Relaxed structures from a DFT study of interstitial Si near the interface of SiO2 on Si3N4

They can include metastable forms and reference structures, such as a clean host or a free molecule. Learned potentials proposed many of the starting structures, and made any amorphous part.

A periodic cell (H11N81O75Si98, charge -2), relaxed in r2SCAN:
265
Lattice="11.3 0 0 0 11.3 0 0.0291 0.0511 25.4063" pbc="T T T"
O 6.232 10.107 0.124
Si 6.791 8.586 0.224
O 8.94 5.833 0.316
N 1.733 6.432 0.291
Si 3.147 9.696 0.316
N 10.646 7.811 0.397
O 10.404 10.53 0.356
Si 9.564 2.166 0.688
O 4.928 5.865 0.721
N 4.112 8.32 0.796
O 11.008 2.886 0.9
N 1.597 9.242 0.86
Si 1.077 1.954 1.047
Si 6.045 4.729 1.015
N 3.708 11.104 1.096
N 8.213 3.011 1.224
Si 3.409 3.758 1.272
Si 5.436 10.87 1.278
Si 9.933 6.55 1.375
N 6.204 0.991 1.6
O 2.503 2.459 1.62
N 5.022 3.442 1.655
N 6.539 7.909 1.791
N 9.202 0.814 1.878
N 11.152 5.465 1.946
Si 1.479 6.076 1.913
Si 10.557 11.061 1.924
Si 7.704 1.538 2.077
N 0.597 0.831 2.212
N 2.642 4.888 2.266
N 7.025 5.209 2.351
Si 4.957 8.372 2.375
Si 1.257 9.159 2.58
Si 5.455 2.115 2.711
Si 7.962 3.834 2.728
N 9.033 7.004 2.831
N 5.158 10.01 2.784
Si 7.269 6.842 2.906
N 10.924 9.691 2.88
Si 3.705 10.97 2.918
N 1.462 7.489 3
H 10.214 8.97 2.954
N 7.015 2.51 3.397
Si 10.922 4.57 3.402
H 3.32 7.247 3.486
N 2.304 10.162 3.52
N 4.276 1.214 3.626
N 9.419 3.807 3.615
N 0.803 3.358 3.667
N 4.282 7.478 3.671
Si 2.318 4.162 3.786
Si 0.638 1.628 3.859
H 9.642 1.197 4.166
Si 9.559 6.664 4.471
N 6.626 7.208 4.508
N 10.536 0.997 4.585
N 11.091 6.008 4.562
N 2.313 5.566 4.679
Si 1.313 6.877 4.653
N 1.933 1.149 4.892
N 3.425 3.482 4.885
Si 3.518 1.837 5.114
N 8.433 5.466 5.171
Si 5.042 7.202 5.2
Si 1.942 10.739 5.174
Si 9.032 3.915 5.333
H 7.428 2.306 5.411
N 9.007 7.827 5.559
Si 7.631 6.765 5.819
Si 3.249 4.906 5.906
N 4.779 5.62 6.043
N 1.938 7.663 6.032
Si 10.568 0.151 6.089
N 8.131 2.665 6.058
N 0.565 10.332 6.088
N 3.315 10.296 6.053
N 10.444 3.941 6.234
H 11.114 4.689 6.164
H 5.767 10.836 6.407
N 9.147 10.604 6.494
N 4.853 8.264 6.603
N 4.265 1.626 6.677
Si 9.007 8.916 6.799
Si 4.455 11.209 6.931
Si 3.096 8.72 6.971
N 10.766 1.274 7.312
N 2.199 5.041 7.29
N 6.908 6.61 7.331
Si 10.479 2.936 7.544
Si 5.757 5.287 7.456
Si 1.788 6.709 7.512
N 7.437 9.252 7.543
Si 7.606 2.574 7.715
N 6.138 3.577 7.709
Si 6.148 8.184 7.794
Si 1.2 10.015 7.8
Si 8.115 10.828 7.871
N 10.027 8.316 8.041
N 7.104 0.921 8.133
Si 4.703 2.624 8.13
N 1.867 0.302 8.265
Si 10.918 6.921 8.314
N 0.62 3.083 8.439
N 3.027 7.493 8.352
Si 0.62 1.35 8.566
N 9.078 2.954 8.592
Si 1.92 4.098 8.705
N 4.436 10.951 8.658
N 3.312 3.194 8.949
N 4.925 5.561 8.902
Si 10.573 9.562 9.183
Si 5.829 0.459 9.29
N 10.41 5.798 9.316
N 9.13 10.571 9.293
Si 4.222 7.011 9.461
N 5.528 8.197 9.455
Si 2.875 11.109 9.566
N 5.168 1.934 9.745
H 5.371 5.055 9.659
N 11.119 1.219 10.091
Si 9.737 2.467 10.137
N 2.353 9.657 10.092
N 1.641 4.899 10.232
N 6.621 10.699 10.326
Si 3.646 2.409 10.478
Si 11.204 5.171 10.624
Si 8.288 11.183 10.626
N 11.042 8.756 10.689
N 2.536 1.128 10.811
Si 5.919 9.182 10.817
N 8.55 1.582 10.976
H 8.853 7.242 10.989
N 10.321 3.78 11.07
N 3.877 6.509 11.084
Si 1.351 9.23 11.3
Si 0.767 0.843 11.437
Si 2.895 5.084 11.394
Si 10.08 7.644 11.666
N 3.725 3.581 11.767
O 7.105 8.767 11.906
H 10.545 3.459 12.001
N 11.137 6.295 11.986
N 4.58 9.177 11.975
N 8.778 10.783 12.249
Si 3.791 7.678 12.33
N 0.961 10.631 12.284
N 2.06 8.038 12.428
Si 9.13 1.15 12.541
N 10.827 1.552 12.693
O 2.208 5.43 12.843
O 5.714 4.78 12.959
Si 1.159 6.668 12.988
Si 7.48 9.971 12.966
N 6.133 11.101 13.055
Si 4.598 3.61 13.273
N 9.713 8.292 13.255
Si 4.663 10.259 13.328
H 10.199 9.17 13.41
O 3.299 11.113 13.549
O 5.46 2.296 13.625
O 8.093 1.66 13.711
N 4.701 7.072 13.795
Si 1.734 10.704 13.786
Si 6.096 6.028 13.911
O 7.548 6.81 13.88
Si 6.549 1.18 13.972
Si 0.191 1.849 14.193
O 1.277 3.044 14.197
Si 8.531 8.01 14.456
O 0.897 6.887 14.596
N 7.644 9.487 14.631
O 0.982 0.525 14.677
O 3.674 3.793 14.662
O 1.583 9.43 14.743
N 4.907 9.575 14.93
O 10.351 2.225 15.262
O 6.298 5.221 15.327
Si 4.57 7.947 15.274
Si 2.318 3.299 15.421
O 6.441 0.565 15.494
Si 1.591 8.028 15.507
Si 6.359 10.215 15.613
O 3.114 7.661 15.912
O 9.208 7.785 15.92
O 2.492 1.88 16.262
O 5.683 7.437 16.379
O 1.562 4.344 16.472
Si 6.399 6.014 16.718
Si 10.297 2.007 16.846
O 10.539 5.775 16.813
O 0.849 8.237 16.929
O 8.794 1.56 17.166
Si 9.368 6.818 17.195
O 6.258 9.978 17.238
O 0.133 0.966 17.305
Si 1.742 0.896 17.366
Si 0.251 4.667 17.408
O 7.888 6.149 17.351
O 2.012 10.575 17.512
O 10.625 3.367 17.628
O 5.548 5.145 17.75
Si 1.24 9.266 18.122
O 4.729 2.797 18.365
Si 8.012 1.788 18.548
O 7.327 3.258 18.617
O 9.739 7.525 18.629
Si 5.878 10.773 18.594
O 4.419 0.165 18.73
O 6.861 0.719 18.734
O 2.302 1.576 18.737
Si 5.846 3.916 18.731
O 11.12 9.74 18.763
O 0.638 5.146 18.895
Si 3.87 1.644 19.116
O 2.089 8.404 19.235
Si 10.007 8.848 19.537
O 9.097 1.459 19.695
O 8.572 9.553 19.767
O 6.044 9.829 19.913
O 5.733 4.598 20.187
O 3.801 6.521 20.199
Si 0.739 4.96 20.494
Si 2.49 7.45 20.498
O 3.951 2.101 20.667
O 1.835 3.786 20.706
Si 7.373 9.815 20.843
O 1.302 6.421 20.971
Si 4.809 5.581 21.076
O 10.606 8.722 21.055
Si 8.968 0.961 21.228
O 10.64 4.516 21.252
Si 3.119 3.208 21.503
O 7.664 11.299 21.482
O 10.236 11.342 21.612
O 2.882 8.427 21.74
O 8.92 2.387 21.998
O 3.973 4.509 21.969
O 5.75 6.53 21.952
O 7.252 8.687 21.999
Si 10.825 9.933 22.144
Si 10.015 3.52 22.42
O 1.104 10.245 22.359
O 2.622 2.409 22.792
O 11.246 2.626 22.943
Si 6.765 7.382 22.864
Si 2.16 9.178 22.969
O 8.038 6.448 23.247
O 10.092 9.451 23.495
O 9.291 4.294 23.644
Si 1.357 2.881 23.657
O 1.387 4.568 23.695
O 1.216 8.129 23.772
O 3.61 6.508 23.957
O 3.181 9.805 24.065
Si 8.269 5.306 24.393
N 6.037 7.758 24.361
Si 2.475 5.46 24.535
H 9.488 1.69 24.733
O 1.423 1.82 24.879
O 6.85 4.703 24.946
O 3.283 4.178 25.126
Si 4.626 7.133 25.104
Si 9.888 9.221 25.084
O 8.362 8.827 25.299
Si 1.007 7.957 25.367

A periodic cell (H11N81O75Si98, charge +2), relaxed in r2SCAN:
265
Lattice="11.3 0 0 0 11.3 0 0.0291 0.0511 25.4063" pbc="T T T"
O 6.098 10.183 0.078
Si 6.779 8.684 0.196
O 9.037 5.724 0.277
N 1.688 6.416 0.344
N 10.617 7.851 0.298
Si 3.095 9.645 0.278
O 10.463 10.581 0.254
Si 9.54 2.237 0.674
O 4.933 5.954 0.819
N 4.106 8.356 0.801
N 1.567 9.233 0.847
Si 2.028 1.178 1.013
O 10.838 3.116 1.115
Si 6.073 4.83 1.08
N 3.457 11.225 1.094
Si 9.929 6.616 1.247
Si 5.372 10.987 1.234
N 8.172 3.044 1.271
Si 3.481 3.8 1.367
N 6.17 1.061 1.633
O 2.804 2.376 1.73
N 9.24 0.858 1.823
N 5.091 3.555 1.798
N 6.583 8.025 1.8
Si 10.61 11.085 1.808
Si 1.514 6.139 1.988
N 0.759 0.759 2.109
Si 7.717 1.56 2.081
N 11.127 5.595 2.145
N 2.586 4.864 2.326
Si 4.976 8.396 2.337
N 7.05 5.314 2.421
Si 10.958 3.917 2.512
Si 1.25 9.174 2.565
N 9.089 7.045 2.7
N 5.074 10.074 2.673
Si 5.483 2.181 2.792
Si 7.936 3.903 2.766
N 10.929 9.739 2.814
Si 7.365 6.978 2.927
N 1.508 7.541 3.013
H 10.223 9.044 3.035
Si 3.707 11 3.037
N 7.075 2.522 3.452
N 9.543 4.062 3.545
H 3.69 6.864 3.541
N 0.816 3.244 3.557
N 2.347 10.117 3.558
N 4.313 1.232 3.715
N 4.473 7.485 3.7
Si 0.732 1.531 3.752
Si 9.805 5.966 3.836
Si 2.213 4.187 3.861
H 9.672 1.565 3.995
N 10.481 1.131 4.406
N 6.942 7.443 4.598
N 2.227 5.618 4.714
Si 1.357 7.032 4.679
N 11.042 6.489 4.836
N 1.943 1.074 4.9
N 3.289 3.51 5.004
N 8.487 5.543 4.97
Si 3.477 1.859 5.166
H 7.569 2.478 5.184
Si 5.327 7.236 5.192
Si 1.903 10.643 5.176
Si 9.11 4.086 5.521
Si 10.308 0.192 5.803
N 0.352 10.322 5.75
Si 3.241 5.033 5.925
N 4.829 5.674 5.942
Si 7.932 6.83 5.915
N 8.192 2.736 5.966
N 2.014 7.78 6.062
N 3.132 10.174 6.268
N 8.972 10.564 6.373
Si 10.726 6.39 6.548
H 5.589 10.711 6.465
N 9.373 7.516 6.558
N 5.115 8.29 6.575
N 4.168 1.559 6.71
N 10.099 4.692 6.778
Si 3.398 8.518 6.806
Si 4.313 11.158 7.016
H 0.695 3.295 7.077
Si 9.314 9.033 7.237
N 10.786 0.87 7.284
N 6.98 6.524 7.319
N 2.292 5.204 7.372
Si 5.747 5.296 7.387
Si 7.481 2.526 7.548
Si 0.397 10.625 7.454
N 6.067 3.567 7.595
Si 1.569 6.836 7.613
Si 7.988 10.921 7.81
N 6.827 0.918 7.92
Si 6.341 8.117 7.893
N 7.676 9.2 7.924
Si 4.686 2.583 8.104
N 0.588 3.223 8.093
N 10.838 9.321 8.14
N 1.648 0.221 8.219
Si 10.166 3.948 8.307
N 3.054 7.696 8.274
Si 0.529 1.485 8.44
N 8.937 2.785 8.518
Si 2.045 4.173 8.676
N 4.242 10.895 8.739
N 4.853 5.578 8.805
N 3.26 3.091 8.894
N 0.682 7.005 9.193
N 8.918 11.257 9.223
Si 5.69 0.417 9.275
Si 4.197 7.051 9.409
N 5.564 8.154 9.469
Si 0.34 8.64 9.489
Si 2.638 11 9.517
H 5.298 5.089 9.579
Si 9.414 1.557 9.653
N 5.131 1.92 9.721
N 10.261 4.871 9.707
N 11.13 1.451 10.002
N 1.772 9.594 9.998
N 1.695 4.762 10.234
H 9.462 4.768 10.32
Si 0.292 5.777 10.331
N 6.498 10.681 10.312
Si 3.598 2.339 10.46
N 2.444 1.044 10.712
Si 8.077 11.225 10.721
Si 5.873 9.157 10.852
N 8.454 1.638 11.039
N 3.82 6.521 11.026
N 10.962 8.764 11.047
H 8.869 7.113 11.079
Si 0.688 0.938 11.436
Si 2.945 5.035 11.406
Si 1.236 9.276 11.603
N 3.7 3.501 11.751
N 11.188 6.272 11.946
Si 10.018 7.589 11.862
O 7.066 8.77 11.926
N 4.482 9.206 11.928
Si 3.79 7.659 12.34
N 8.725 10.793 12.264
N 0.991 10.766 12.351
N 2.077 8.046 12.501
Si 9.1 1.205 12.554
N 10.803 1.651 12.636
O 2.256 5.431 12.832
O 5.635 4.758 12.943
Si 1.186 6.638 13.021
Si 7.456 9.951 13.029
N 6.11 11.085 13.058
Si 4.565 3.559 13.302
Si 4.627 10.272 13.345
N 9.63 8.201 13.403
O 5.441 2.26 13.621
H 10.2 9.011 13.626
O 3.29 11.174 13.585
O 8.067 1.649 13.742
N 4.681 7.064 13.764
Si 6.037 5.974 13.936
O 7.48 6.767 13.921
Si 1.727 10.809 13.89
Si 6.526 1.157 14.006
Si 0.138 1.942 14.183
O 1.257 3.095 14.204
O 0.848 6.9 14.586
Si 8.417 7.957 14.578
O 0.903 0.607 14.701
O 3.642 3.758 14.666
O 1.526 9.469 14.742
N 7.578 9.46 14.68
N 4.859 9.554 14.915
O 10.287 2.279 15.24
O 6.205 5.155 15.338
Si 4.537 7.925 15.262
O 6.389 0.539 15.514
Si 2.284 3.293 15.462
Si 1.552 8.05 15.508
Si 6.288 10.196 15.661
O 3.072 7.645 15.863
O 9.102 7.763 16.024
O 2.446 1.871 16.289
O 5.657 7.398 16.341
O 1.537 4.348 16.497
Si 6.331 5.956 16.734
Si 10.24 2.013 16.831
O 10.512 5.763 16.845
O 0.822 8.231 16.925
O 8.735 1.562 17.133
O 0.072 0.961 17.279
Si 9.3 6.745 17.258
O 6.144 9.942 17.265
Si 1.679 0.897 17.402
Si 0.221 4.65 17.441
O 7.825 6.054 17.361
O 1.958 10.573 17.526
O 10.588 3.354 17.633
O 5.448 5.132 17.771
Si 1.201 9.254 18.132
O 4.643 2.787 18.415
Si 7.945 1.781 18.515
O 7.248 3.242 18.578
Si 5.809 10.759 18.626
O 6.817 0.687 18.711
Si 5.775 3.898 18.745
O 9.677 7.445 18.685
O 11.063 9.696 18.746
O 4.354 0.149 18.776
O 2.231 1.567 18.778
O 0.618 5.096 18.938
Si 3.8 1.624 19.164
O 2.054 8.381 19.24
Si 9.967 8.797 19.531
O 9.034 1.485 19.669
O 8.543 9.515 19.774
O 6.005 9.819 19.942
O 5.716 4.575 20.211
O 3.798 6.497 20.215
Si 0.743 4.927 20.533
Si 2.482 7.422 20.488
O 3.906 2.052 20.725
O 1.821 3.747 20.787
Si 7.35 9.805 20.839
O 1.309 6.393 21.001
O 10.611 8.678 21.035
Si 4.795 5.554 21.098
Si 8.966 0.934 21.178
O 10.671 4.464 21.334
O 7.674 11.277 21.486
O 10.261 11.325 21.506
Si 3.117 3.18 21.563
O 2.901 8.412 21.729
O 8.977 2.312 22.027
O 3.964 4.492 22.019
O 5.724 6.497 22.011
O 7.233 8.684 22.014
Si 10.826 9.927 22.061
O 1.098 10.236 22.348
Si 10.04 3.453 22.46
O 2.65 2.398 22.892
Si 6.757 7.383 22.853
Si 2.161 9.174 22.921
O 11.246 2.587 23.123
O 8.037 6.468 23.28
O 10.068 9.468 23.42
O 9.226 4.223 23.642
Si 1.387 2.83 23.766
O 1.394 4.509 23.848
O 1.256 8.109 23.759
O 3.604 6.501 24.025
O 3.158 9.829 24.059
Si 8.259 5.283 24.361
N 6.047 7.794 24.379
Si 2.493 5.434 24.607
H 9.638 1.809 24.715
O 1.505 1.76 25.015
O 6.838 4.769 25.01
Si 9.879 9.29 24.992
Si 4.649 7.15 25.105
O 3.356 4.197 25.226
Si 0.989 7.939 25.327
O 8.344 9.012 25.32

A periodic cell (H11N81O75Si98, charge +1, net moment 1 μB), relaxed in r2SCAN:
265
Lattice="11.3 0 0 0 11.3 0 0.0291 0.0511 25.4063" pbc="T T T"
Si 6.883 8.629 0.225
O 6.34 10.162 0.168
O 9.126 5.75 0.296
N 1.887 6.503 0.328
N 10.745 7.84 0.348
Si 3.23 9.731 0.314
O 10.499 10.542 0.264
Si 9.552 2.15 0.633
O 4.971 5.929 0.758
N 4.212 8.368 0.804
N 1.683 9.274 0.874
Si 1.244 1.876 1.027
Si 6.106 4.814 1.043
O 11.022 2.97 1.09
N 3.782 11.134 1.123
N 8.254 3.017 1.226
Si 3.518 3.789 1.262
Si 10.049 6.603 1.307
Si 5.514 10.891 1.32
O 2.642 2.439 1.529
N 6.266 1.007 1.703
N 5.118 3.489 1.697
N 9.243 0.805 1.76
N 6.673 7.975 1.818
Si 10.591 11.033 1.829
N 0.034 5.587 1.982
Si 1.659 6.174 1.957
N 0.661 0.781 2.143
Si 7.773 1.562 2.116
N 2.716 4.88 2.286
Si 11.02 4.004 2.441
N 7.07 5.294 2.385
Si 5.061 8.386 2.364
Si 1.313 9.193 2.57
Si 8.011 3.921 2.71
Si 5.531 2.163 2.768
N 9.206 6.975 2.807
N 10.969 9.72 2.835
N 5.207 10.018 2.827
Si 7.45 6.922 2.921
Si 3.767 10.989 2.931
N 1.5 7.541 3.047
H 10.291 9 3.066
N 9.591 4.225 3.249
N 7.13 2.578 3.431
N 0.862 3.25 3.453
H 3.765 6.761 3.484
N 2.372 10.165 3.544
N 4.306 1.255 3.661
N 4.501 7.426 3.674
Si 0.677 1.565 3.79
Si 2.27 4.176 3.784
Si 9.815 5.861 4.024
H 9.722 1.958 4.225
N 10.392 1.214 4.371
N 6.969 7.307 4.592
N 2.239 5.582 4.663
Si 1.354 6.982 4.696
N 1.915 1.109 4.885
N 3.342 3.5 4.925
Si 3.474 1.853 5.108
N 8.579 5.395 5.131
N 11.071 6.426 5.107
Si 1.855 10.687 5.147
Si 5.335 7.186 5.163
H 7.537 2.754 5.313
H 10.538 3.562 5.468
N 0.278 10.416 5.729
Si 10.206 0.31 5.783
Si 3.247 4.973 5.87
Si 7.916 6.747 5.929
Si 9.282 4.079 6.006
N 4.808 5.665 5.955
N 2.127 7.713 6.035
N 8.134 2.809 6.144
N 3.059 10.192 6.274
N 8.839 10.7 6.321
N 9.263 7.656 6.506
N 5.121 8.302 6.516
H 5.507 10.739 6.454
N 4.08 1.586 6.704
Si 10.518 6.54 6.838
Si 3.44 8.574 6.765
Si 4.236 11.197 7.008
Si 9.178 9.181 7.15
N 10.68 0.98 7.26
N 2.289 5.16 7.324
N 6.938 6.53 7.331
N 9.8 5.055 7.352
Si 5.706 5.293 7.404
Si 0.274 10.757 7.437
Si 1.924 6.818 7.538
N 5.948 3.575 7.649
Si 7.38 2.571 7.655
Si 7.86 11.007 7.781
Si 6.319 8.141 7.851
N 7.573 9.288 7.871
N 6.687 0.959 7.956
Si 4.54 2.609 8.119
N 0.335 7.063 8.102
N 10.629 9.506 8.115
N 1.544 0.323 8.191
N 0.4 3.334 8.348
N 3.147 7.711 8.301
Si 0.419 1.632 8.42
N 8.839 2.837 8.63
Si 10.109 4.021 8.643
Si 1.839 4.191 8.684
N 4.143 10.874 8.72
N 4.827 5.565 8.831
N 3.099 3.116 8.914
Si 0.215 8.519 9.17
N 8.776 11.297 9.203
Si 5.569 0.422 9.281
Si 4.266 7.04 9.45
Si 2.51 10.98 9.44
N 5.585 8.156 9.453
H 5.235 5.01 9.577
Si 9.323 1.557 9.675
N 4.976 1.91 9.718
N 1.646 9.487 9.805
N 11.018 1.333 9.99
N 10.127 4.696 10.188
N 1.638 4.954 10.249
N 6.389 10.7 10.327
Si 3.453 2.318 10.449
H 9.22 4.788 10.628
N 2.339 0.97 10.718
Si 7.973 11.241 10.705
N 11.017 8.288 10.794
Si 5.836 9.153 10.837
N 3.88 6.519 11.049
N 8.367 1.632 11.075
Si 0.167 4.739 11.24
H 8.83 6.801 11.184
Si 0.588 0.814 11.377
Si 2.95 5.067 11.38
Si 1.157 9.078 11.415
N 3.651 3.496 11.724
Si 10.034 7.318 11.841
O 7.026 8.748 11.899
N 4.449 9.177 11.917
N 0.867 10.556 12.229
N 8.685 10.752 12.212
N 11.129 6.053 12.327
Si 3.77 7.642 12.354
N 2.029 7.969 12.448
Si 9.063 1.15 12.544
N 10.765 1.542 12.616
O 5.613 4.769 12.921
O 2.321 5.417 12.858
Si 7.425 9.929 12.992
N 6.083 11.071 13.045
Si 1.22 6.587 13.142
Si 4.55 3.551 13.25
N 9.626 8.206 13.264
H 10.114 9.092 13.34
Si 4.597 10.258 13.315
O 3.221 11.108 13.469
O 5.447 2.261 13.567
O 8.067 1.594 13.763
N 4.664 7.065 13.791
Si 1.668 10.681 13.757
Si 6.035 5.978 13.919
O 7.486 6.769 13.886
Si 6.509 1.145 13.982
Si 0.148 1.865 14.126
O 1.279 3.012 14.131
Si 8.458 7.967 14.497
O 0.893 0.504 14.593
O 3.654 3.737 14.632
N 7.586 9.454 14.643
O 1.008 6.846 14.72
O 1.585 9.404 14.717
N 4.858 9.569 14.897
O 10.333 2.258 15.204
O 6.234 5.158 15.318
Si 4.573 7.943 15.282
Si 2.292 3.251 15.39
O 6.371 0.544 15.497
Si 1.636 8.056 15.588
Si 6.297 10.201 15.631
O 9.174 7.771 15.932
O 3.154 7.697 15.997
O 2.471 1.831 16.209
O 5.739 7.421 16.314
O 1.547 4.306 16.422
Si 6.401 5.975 16.703
Si 10.277 2.023 16.795
O 10.564 5.789 16.801
O 0.856 8.271 16.969
O 8.771 1.576 17.102
O 0.115 0.978 17.248
Si 9.366 6.792 17.199
O 6.16 9.955 17.241
O 7.9 6.085 17.312
Si 1.722 0.913 17.364
Si 0.258 4.657 17.382
O 2.012 10.601 17.519
O 10.607 3.375 17.592
O 5.537 5.16 17.762
Si 1.249 9.305 18.158
O 4.713 2.817 18.385
Si 8 1.783 18.496
O 7.317 3.251 18.594
O 9.732 7.518 18.62
Si 5.841 10.78 18.603
O 6.857 0.703 18.674
O 2.281 1.627 18.715
Si 5.846 3.923 18.737
O 4.393 0.185 18.764
O 11.114 9.764 18.762
O 0.696 5.126 18.858
Si 3.844 1.668 19.127
O 2.126 8.458 19.254
Si 10.006 8.849 19.515
O 9.103 1.444 19.626
O 8.574 9.553 19.753
O 6.04 9.845 19.922
O 5.764 4.607 20.195
O 3.863 6.562 20.211
Si 0.765 5 20.461
Si 2.544 7.483 20.493
O 3.92 2.112 20.685
O 1.829 3.815 20.765
Si 7.384 9.837 20.826
O 1.345 6.454 20.937
O 10.637 8.725 21.022
Si 4.859 5.604 21.082
Si 8.996 0.969 21.164
O 10.636 4.59 21.195
Si 3.14 3.246 21.52
O 7.694 11.319 21.458
O 10.273 0.064 21.571
O 2.946 8.454 21.744
O 8.953 2.404 21.924
O 3.998 4.547 21.978
O 5.819 6.519 21.987
O 7.282 8.719 22
Si 10.868 9.951 22.08
Si 10.013 3.567 22.324
O 1.143 10.265 22.344
O 2.66 2.482 22.854
O 11.269 2.715 22.867
Si 6.826 7.415 22.858
Si 2.222 9.222 22.949
O 8.12 6.519 23.283
O 10.13 9.447 23.429
Si 1.349 2.974 23.613
O 9.284 4.287 23.589
O 1.407 4.639 23.778
O 1.303 8.158 23.771
O 3.697 6.547 23.951
O 3.232 9.852 24.072
Si 8.341 5.337 24.373
N 6.115 7.804 24.376
Si 2.569 5.508 24.543
H 9.761 1.815 24.651
O 1.264 1.905 24.855
O 6.925 4.785 24.994
Si 9.966 9.226 25.003
O 3.383 4.226 25.128
Si 4.705 7.179 25.094
O 8.458 8.834 25.313
Si 1.113 7.995 25.356
